Relaxed structures: P42/mnm IrO2(110) on Fm-3m Cu(100)

4 cells of IrO2(110) on 13 of Cu(100), with [1-1-2] along [015]; the film is strained by +1.8% and +1.8% in the plane and −0.6% along its normal. The learned potential PET-MAD placed the film on the substrate, for up to three pairs of terminations. DFT then relaxed up to 6 Å on each side of the interface, with the rest of the substrate held and the rest of the film rigid, and the same atoms of each slab alone.

The interface (91 Cu, 32 Ir and 64 O atoms), relaxed in r2SCAN+rVV10:
187
Lattice="-7.5718 -5.0479 0 5.0479 -7.5718 0 0 0 38.4" pbc="T T F"
Cu -2.524 -10.097 7.355
Cu 0 -10.097 7.355
Cu -5.048 -7.573 7.355
Cu -2.524 -7.573 7.355
Cu 0 -7.573 7.355
Cu 2.524 -7.573 7.355
Cu -5.048 -5.049 7.355
Cu -2.524 -5.049 7.355
Cu 0 -5.049 7.355
Cu 2.524 -5.049 7.355
Cu -2.524 -2.525 7.355
Cu 0 -2.525 7.355
Cu 0 -0.001 7.355
Cu -1.263 -11.359 9.073
Cu -3.787 -8.835 9.073
Cu -1.263 -8.835 9.073
Cu 1.261 -8.835 9.073
Cu -6.31 -6.311 9.073
Cu -3.787 -6.311 9.073
Cu -1.263 -6.311 9.073
Cu 1.261 -6.311 9.073
Cu 3.785 -6.311 9.073
Cu -3.787 -3.787 9.073
Cu -1.263 -3.787 9.073
Cu 1.261 -3.787 9.073
Cu -1.263 -1.263 9.073
Cu -2.523 -10.095 10.85
Cu 0.001 -10.095 10.85
Cu -5.047 -7.571 10.85
Cu -2.523 -7.571 10.85
Cu 0.001 -7.571 10.85
Cu 2.525 -7.571 10.85
Cu -7.571 -5.047 10.85
Cu -5.047 -5.047 10.85
Cu -2.523 -5.047 10.85
Cu 0.001 -5.047 10.85
Cu 2.525 -5.047 10.85
Cu -2.523 -2.523 10.85
Cu 0.001 -2.523 10.85
Cu -1.262 -11.358 12.604
Cu -3.786 -8.834 12.604
Cu -1.262 -8.834 12.604
Cu 1.262 -8.834 12.604
Cu -6.31 -6.31 12.604
Cu -3.786 -6.31 12.604
Cu -1.262 -6.31 12.604
Cu 1.262 -6.31 12.604
Cu 3.786 -6.31 12.604
Cu -3.786 -3.786 12.604
Cu -1.262 -3.786 12.604
Cu 1.262 -3.786 12.604
Cu -1.262 -1.262 12.604
Cu -2.503 -10.075 14.35
Cu -0.021 -2.544 14.35
Cu 0 0 14.348
Cu 0.015 -10.071 14.387
Cu -5.039 -7.578 14.368
Cu -2.495 -7.557 14.375
Cu -0.009 -7.567 14.398
Cu 2.505 -7.59 14.374
Cu -2.515 -5.052 14.397
Cu -0.029 -5.062 14.375
Cu -5.029 -5.03 14.374
Cu 2.515 -5.042 14.368
Cu -2.539 -2.549 14.387
Cu -1.254 -11.305 16.103
Cu -3.72 -8.822 16.109
Cu -6.329 -6.316 16.057
Cu -3.751 -6.322 16.13
Cu 1.227 -6.298 16.13
Cu 3.805 -6.304 16.057
Cu 1.196 -3.798 16.11
Cu -1.271 -1.315 16.104
Cu -1.245 -8.787 16.203
Cu 1.251 -8.839 16.2
Cu -3.775 -3.78 16.2
Cu -1.279 -3.832 16.203
Cu -1.262 -6.31 16.269
Cu -5.064 -7.58 17.728
Cu 2.541 -5.039 17.728
Cu 2.667 -7.585 17.763
Cu -5.191 -5.035 17.762
Cu 0 0 17.838
Cu -2.543 -10.174 17.917
Cu 0.019 -2.446 17.918
Cu -0.147 -9.969 17.986
Cu -2.377 -2.652 17.987
Cu -2.382 -7.754 18.145
Cu 0.047 -7.327 18.085
Cu -2.573 -5.293 18.085
Cu -0.144 -4.865 18.146
O 1.749 -6.981 19.294
O -4.277 -5.641 19.294
O 2.521 -3.786 19.261
O -3.787 -2.525 19.316
O -2.788 -7.667 20.29
Ir -1.264 -6.311 20.339
O 0.261 -4.954 20.29
O -3.421 -10.82 20.401
Ir -1.881 -9.495 20.36
O -0.367 -8.15 20.414
O -2.161 -4.471 20.413
Ir -0.647 -3.126 20.36
O 0.894 -1.801 20.401
Ir -0.002 0 20.383
O -0.997 -11.307 20.454
Ir 1.573 -8.525 20.549
Ir -4.73 -7.251 20.49
Ir 2.203 -5.37 20.49
Ir -4.101 -4.097 20.549
O -1.53 -1.313 20.453
O 1.888 -6.928 21.69
O -4.415 -5.693 21.69
O 2.522 -3.787 21.663
O -3.787 -2.525 21.717
O -1.898 -9.467 22.389
O 5.044 -7.572 22.411
O -1.265 -6.311 22.369
O -0.633 -3.154 22.388
Ir -2.211 -11.043 23.591
Ir 1.259 -10.096 23.627
O 2.777 -8.757 23.613
O 0.372 -8.275 23.606
Ir -1.58 -7.888 23.579
O -3.532 -7.5 23.595
O -5.939 -7.019 23.6
Ir 1.891 -6.936 23.616
Ir -4.421 -5.684 23.616
O 3.409 -5.602 23.603
O 1.002 -5.12 23.592
Ir -0.95 -4.734 23.579
O -2.902 -4.345 23.608
O -5.307 -3.863 23.61
Ir 2.521 -3.786 23.604
Ir -0.318 -1.579 23.591
O -1.894 -9.466 24.789
O -1.263 -6.311 24.789
O -0.632 -3.156 24.789
O -0.001 -0.001 24.789
O 1.254 -10.094 25.547
O 1.885 -6.94 25.547
O -4.425 -5.678 25.547
O 2.516 -3.785 25.547
Ir 1.57 -8.518 26.749
Ir -4.74 -7.256 26.749
Ir 2.201 -5.363 26.749
Ir -4.109 -4.101 26.749
O -1.011 -11.281 26.757
O -3.42 -10.8 26.754
Ir -1.901 -9.461 26.751
O -0.38 -8.126 26.757
O -2.789 -7.645 26.754
Ir 5.04 -7.568 26.751
Ir -1.27 -6.306 26.751
O 0.251 -4.971 26.757
O -2.158 -4.49 26.754
Ir -0.639 -3.151 26.751
O 0.881 -1.816 26.757
O -1.527 -1.335 26.754
O 1.252 -10.094 27.93
O 1.883 -6.939 27.93
O -4.426 -5.677 27.93
O 2.514 -3.784 27.93
O -1.907 -9.46 28.69
O 5.034 -7.567 28.69
O -1.276 -6.305 28.69
O -0.645 -3.15 28.69
Ir 1.245 -10.091 29.843
Ir 1.876 -6.936 29.843
Ir -4.434 -5.674 29.843
Ir 2.507 -3.781 29.843
Ir -2.224 -11.037 29.928
Ir -1.593 -7.882 29.928
Ir -0.962 -4.727 29.928
Ir -0.331 -1.572 29.928
O 2.756 -8.753 29.964
O 0.366 -8.276 29.974
O -3.554 -7.491 29.964
O -5.944 -7.014 29.974
O 3.387 -5.598 29.964
O 0.997 -5.121 29.974
O -2.923 -4.336 29.964
O -5.313 -3.859 29.974
O -1.923 -9.456 31.054
O 5.018 -7.563 31.054
O -1.292 -6.301 31.054
O -0.661 -3.147 31.054

The strained slab of P42/mnm IrO2(110) alone (32 Ir and 64 O atoms), relaxed in r2SCAN+rVV10:
96
Lattice="-7.5718 -5.0479 0 5.0479 -7.5718 0 0 0 25.6" pbc="T T F"
O 1.893 -6.941 6.918
O -4.416 -5.679 6.918
O 2.524 -3.787 6.917
O -3.786 -2.524 6.917
O -1.006 -11.283 8.055
O -3.408 -10.803 8.054
Ir -1.891 -9.466 8.144
Ir 1.579 -8.519 8.065
O -0.375 -8.129 8.055
O -2.777 -7.648 8.054
Ir -4.73 -7.257 8.065
Ir -1.26 -6.311 8.144
Ir 2.211 -5.364 8.065
Ir -7.57 -5.049 8.144
O 0.256 -4.973 8.055
O -2.146 -4.493 8.054
Ir -4.099 -4.102 8.065
Ir -0.629 -3.156 8.144
O 0.887 -1.819 8.055
O -1.515 -1.338 8.054
O 1.895 -6.942 9.276
O -4.415 -5.68 9.276
O 2.526 -3.787 9.276
O -3.784 -2.525 9.276
O -1.901 -9.464 10.05
O 5.041 -7.572 10.05
O -1.269 -6.31 10.05
O -0.638 -3.155 10.05
Ir -2.208 -11.044 11.232
O 2.778 -8.759 11.223
O 0.376 -8.279 11.218
Ir -1.578 -7.889 11.232
O -3.532 -7.497 11.223
O -5.933 -7.017 11.218
Ir 1.893 -6.942 11.22
Ir -4.417 -5.679 11.22
O 3.409 -5.605 11.223
O 1.007 -5.124 11.218
Ir -0.947 -4.734 11.232
O -2.901 -4.342 11.223
O -5.302 -3.862 11.218
Ir 2.524 -3.787 11.22
Ir -3.786 -2.524 11.22
Ir -0.315 -1.579 11.232
O -1.89 -9.467 12.421
O -1.259 -6.312 12.421
O -7.569 -5.05 12.421
O -0.628 -3.157 12.421
O 1.258 -10.095 13.179
O 1.889 -6.94 13.179
O -4.42 -5.678 13.179
O 2.521 -3.786 13.179
O -1.007 -11.282 14.389
O -3.415 -10.8 14.386
Ir -1.896 -9.462 14.383
Ir 1.574 -8.519 14.382
O -0.376 -8.127 14.389
O -2.785 -7.646 14.386
Ir 5.045 -7.569 14.383
Ir -4.736 -7.257 14.382
Ir -1.265 -6.307 14.383
Ir 2.205 -5.364 14.382
O 0.255 -4.972 14.389
O -2.154 -4.491 14.386
Ir -4.105 -4.102 14.382
Ir -0.634 -3.152 14.383
O 0.886 -1.817 14.389
O -1.523 -1.336 14.386
O 1.257 -10.095 15.563
O 1.888 -6.94 15.563
O -4.422 -5.678 15.563
O 2.519 -3.785 15.563
O -1.902 -9.461 16.322
O 5.038 -7.568 16.322
O -1.271 -6.306 16.322
O -0.64 -3.151 16.322
Ir 1.25 -10.092 17.475
Ir 1.881 -6.937 17.475
Ir -4.429 -5.675 17.475
Ir 2.512 -3.782 17.475
Ir -2.219 -11.037 17.56
O 2.76 -8.754 17.597
O 0.37 -8.277 17.606
Ir -1.588 -7.883 17.56
O -3.549 -7.492 17.597
O -5.939 -7.015 17.606
O 3.391 -5.599 17.597
O 1.001 -5.122 17.606
Ir -0.957 -4.728 17.56
O -2.918 -4.337 17.597
O -5.309 -3.86 17.606
Ir -0.326 -1.573 17.56
O -1.918 -9.457 18.686
O 5.023 -7.564 18.686
O -1.287 -6.302 18.686
O -0.656 -3.147 18.686
